Relaxed structures: Im-3 IrAs3(110) on Pn-3m Cu2O(110)

1 cell of IrAs3(110) on 2 of Cu2O(110), with [1-1-1] along [1-11]; the film is strained by −0.1% and −0.1% in the plane and +0.3% along its normal. The learned potential PET-MAD placed the film on the substrate, for up to three pairs of terminations. DFT then relaxed up to 6 Å on each side of the interface, with the rest of the substrate held and the rest of the film rigid, and the same atoms of each slab alone.

The strained slab of Im-3 IrAs3(110) alone (48 As and 16 Ir atoms), relaxed in r2SCAN+rVV10:
64
Lattice="4.2398 5.996 0 -4.2398 5.996 0 0 0 38.4" pbc="T T F"
Ir 0.852 10.294 7.434
As 0.036 8.168 7.937
As 1.757 2.634 8.082
As -1.233 4.465 8.309
As 1.804 5.043 9.308
As 0.014 11.271 9.328
As -1.211 2.627 10.035
Ir 0.92 1.416 10.137
Ir 0.921 7.313 10.113
As -1.227 6.15 10.194
As 0.079 9.373 11.096
As 1.844 3.394 11.159
As -1.199 4.397 11.94
As 0.086 0.474 12.289
As 1.755 6.471 12.284
Ir 0.921 4.334 13.181
Ir 0.924 10.329 13.18
As 0.102 2.199 14.052
As 1.755 8.2 14.058
As -1.195 10.286 14.399
As 0.036 5.234 15.278
As -2.425 5.251 15.27
As -1.202 8.55 16.149
Ir 0.921 1.335 16.191
As 3.043 6.113 16.231
Ir 0.921 7.332 16.19
As 0.027 3.413 17.114
As 1.805 9.424 17.107
As 3.039 4.38 17.982
As -2.496 6.466 18.328
As 0.087 6.46 18.323
Ir 0.924 4.333 19.201
Ir 0.922 10.33 19.202
As -2.485 8.2 20.08
As 0.102 8.195 20.073
As -1.195 4.29 20.42
As 1.815 5.251 21.291
As 0.036 11.23 21.299
Ir 0.921 1.335 22.211
As -1.202 2.554 22.17
Ir 0.921 7.331 22.212
As -1.197 6.113 22.252
As 1.805 3.428 23.128
As 0.027 9.409 23.135
As -1.201 4.38 24.003
As 0.087 0.464 24.344
As 1.744 6.466 24.35
Ir 0.921 4.334 25.223
Ir 0.924 10.329 25.223
As 0.09 2.191 26.101
As 1.756 8.202 26.115
As -1.198 10.27 26.463
As -2.406 5.286 27.237
As 0.055 5.3 27.286
Ir -3.318 7.269 28.246
As -1.231 8.521 28.198
As 3.026 6.05 28.339
Ir 0.912 7.355 28.267
As -0.012 3.401 29.016
As -2.455 3.627 29.085
As -1.222 10.242 30.086
As -2.443 6.071 30.335
As -0.019 6.495 30.406
Ir 0.834 4.377 30.914

The interface (48 As, 64 Cu, 16 Ir and 32 O atoms), relaxed in r2SCAN+rVV10:
160
Lattice="4.2398 5.996 0 -4.2398 5.996 0 0 0 60.48" pbc="T T F"
Cu 1.817 3.002 6.803
Cu 1.818 8.998 6.803
O 0.049 3.002 7.456
O -1.995 6.001 7.486
O 2.245 6.001 7.486
O 0.049 8.998 7.456
Cu -0.877 1.411 7.614
Cu -0.875 4.595 7.619
Cu -0.877 7.407 7.614
Cu -0.875 10.591 7.619
Cu -3.097 6.001 8.932
Cu 1.143 6.001 8.932
Cu 0.923 2.997 9.119
Cu 0.923 8.993 9.119
O -4.189 6.001 10.432
O 0.05 6.001 10.432
Cu -1 1.518 10.476
O -2.087 3.004 10.499
Cu -0.996 4.486 10.47
Cu -1 7.514 10.476
O -2.087 9 10.499
Cu -0.996 10.482 10.47
Cu 1.06 2.998 11.954
Cu -3.18 5.996 11.954
Cu 1.06 5.996 11.954
Cu 1.06 8.994 11.954
Cu -1.06 1.499 13.453
O 0 2.998 13.453
Cu -1.06 4.497 13.453
Cu 3.18 4.497 13.453
O -2.12 5.996 13.453
O 2.12 5.996 13.453
Cu -1.06 7.495 13.453
O 0 8.994 13.453
Cu 1.06 2.998 14.952
Cu -3.18 5.996 14.952
Cu 1.06 5.996 14.952
Cu 1.06 8.994 14.952
O 0 0 16.451
Cu -1.06 1.499 16.451
O -2.12 2.998 16.451
O 2.12 2.998 16.451
Cu -1.06 4.497 16.451
Cu 3.18 4.497 16.451
O 0 5.996 16.451
Cu -1.06 7.495 16.451
Cu 1.06 2.998 17.95
Cu -3.18 5.996 17.95
Cu 1.06 5.996 17.95
Cu 1.06 8.994 17.95
Cu -1.06 1.499 19.449
O 0 2.998 19.449
Cu -1.06 4.497 19.449
Cu 3.18 4.497 19.449
O -2.12 5.996 19.449
O 2.12 5.996 19.449
Cu -1.06 7.495 19.449
O 0 8.994 19.449
Cu 1.06 2.998 20.948
Cu -3.18 5.996 20.948
Cu 1.06 5.996 20.948
Cu 1.06 8.994 20.948
O 0 0 22.447
Cu -1.06 1.499 22.447
O -2.12 2.998 22.447
O 2.12 2.998 22.447
Cu -1.06 4.497 22.447
Cu 3.18 4.497 22.447
O 0 5.996 22.447
Cu -1.06 7.495 22.447
Cu 1.06 2.998 23.946
Cu -3.18 5.996 23.946
Cu 1.06 5.996 23.946
Cu 1.06 8.994 23.946
Cu 3.18 4.526 25.366
O -2.126 5.941 25.444
O 2.205 6.07 25.368
Cu -1.096 7.451 25.404
O -0.087 8.976 25.369
Cu -0.961 1.565 25.458
O 0.132 3.041 25.53
Cu -0.983 4.502 25.483
Cu 1.119 6.119 26.837
Cu 0.982 9.082 26.846
Cu -3.228 5.944 26.919
Cu 1.124 3.023 27.095
Cu -0.968 4.624 28.239
Cu 3.103 7.551 28.18
O -2.122 3.153 28.252
O 0.103 6.155 28.342
O 4.153 6.006 28.37
Cu -1.018 7.606 28.456
Cu -1.044 10.394 28.612
O 2.036 2.965 28.67
Cu 1.417 5.917 29.769
Cu -3.34 6.991 29.784
Ir 0.916 8.61 29.969
As -1.154 2.078 30.821
As -2.757 4.774 30.843
As -0.335 4.467 30.957
As 2.728 5.878 31.793
As -2.636 7.604 31.991
As -0.136 7.729 31.95
Ir -3.591 5.55 32.995
Ir 0.615 5.577 32.956
As 1.461 3.421 33.758
As -0.194 9.414 33.773
As -1.491 5.519 34.171
As 1.518 6.477 35.032
As -0.263 0.464 35.057
Ir 0.62 2.559 35.93
As -1.502 3.778 35.889
Ir 0.62 8.555 35.931
As -1.498 7.337 35.971
As 1.504 4.652 36.847
As -0.273 10.632 36.854
As -1.501 5.603 37.722
As -0.213 1.687 38.063
As 1.443 7.689 38.069
Ir -3.617 5.556 38.941
Ir 0.621 5.557 38.942
As -0.199 3.423 39.813
As 1.455 9.423 39.82
As 2.744 5.513 40.16
As -2.725 6.474 41.031
As -0.265 6.458 41.04
As -1.502 9.774 41.91
Ir 0.62 2.559 41.952
As 2.742 7.337 41.992
Ir 0.62 8.555 41.951
As -0.273 4.636 42.875
As -2.736 4.652 42.868
As 2.739 5.603 43.743
As -2.797 7.689 44.09
As -0.213 7.683 44.084
Ir -3.619 5.557 44.964
Ir 0.623 5.556 44.963
As 1.455 3.427 45.841
As -0.199 9.418 45.834
As -1.496 5.513 46.182
As -0.265 0.462 47.061
As 1.515 6.474 47.052
As -1.502 3.778 47.931
Ir 0.62 2.559 47.972
As -1.498 7.337 48.014
Ir 0.62 8.555 47.974
As 1.497 4.654 48.872
As -0.282 10.629 48.865
As -1.512 5.595 49.747
As -0.217 1.676 50.1
As 1.476 7.722 50.123
Ir -3.634 5.507 50.948
Ir 0.611 5.595 50.963
As -0.274 3.49 51.827
As 1.437 9.361 51.956
As 2.728 5.134 52.065
As -2.641 6.536 52.9
As -0.308 6.851 52.953
Ir 0.682 2.494 53.726
As -1.389 9.356 53.66

The strained slab of Im-3 IrAs3(110) alone (48 As and 16 Ir atoms), relaxed in r2SCAN+rVV10:
64
Lattice="4.2398 5.996 0 -4.2398 5.996 0 0 0 38.4" pbc="T T F"
Ir 0.625 8.757 7.395
As 2.804 8.012 7.564
As -2.81 4.826 8.058
As -0.409 4.413 8.182
As -2.775 7.814 9.161
As 2.734 6.274 9.27
As -0.253 7.716 9.271
Ir 0.644 5.582 10.154
Ir -3.627 5.704 10.197
As 1.502 3.452 11.009
As -0.169 9.502 11.015
As -1.49 5.571 11.382
As -0.245 0.535 12.323
As 1.527 6.524 12.285
As -1.476 3.838 13.134
Ir 0.646 2.619 13.175
As -1.471 7.397 13.216
Ir 0.647 8.615 13.176
As 1.53 4.712 14.092
As -0.247 10.693 14.099
As -1.475 5.664 14.967
As -0.187 1.748 15.308
As 1.47 7.75 15.313
Ir -3.59 5.617 16.186
Ir 0.647 5.618 16.187
As -0.172 3.483 17.058
As 1.481 9.484 17.065
As 2.77 5.574 17.405
As -2.699 6.535 18.276
As -0.238 6.519 18.284
Ir 0.647 2.619 19.197
As 2.769 7.397 19.237
Ir 0.646 8.615 19.196
As -1.476 9.834 19.155
As -2.709 4.712 20.113
As -0.247 4.697 20.12
As 2.765 5.664 20.988
As -2.77 7.75 21.335
As -0.187 7.744 21.329
Ir -3.592 5.618 22.208
Ir 0.649 5.617 22.208
As 1.481 3.488 23.086
As -0.172 9.479 23.079
As -1.469 5.574 23.426
As -0.238 0.522 24.306
As 1.541 6.535 24.297
Ir 0.646 2.619 25.217
As -1.476 3.838 25.176
Ir 0.647 8.615 25.218
As -1.471 7.397 25.258
As 1.524 4.715 26.117
As -0.255 10.69 26.11
As -1.485 5.656 26.992
As -0.191 1.737 27.345
As 1.502 7.783 27.368
Ir -3.608 5.567 28.193
Ir 0.637 5.656 28.208
As -0.248 3.551 29.072
As 1.463 9.421 29.201
As 2.754 5.194 29.309
As -2.615 6.597 30.145
As -0.282 6.912 30.198
As -1.362 9.417 30.905
Ir 0.709 2.555 30.971
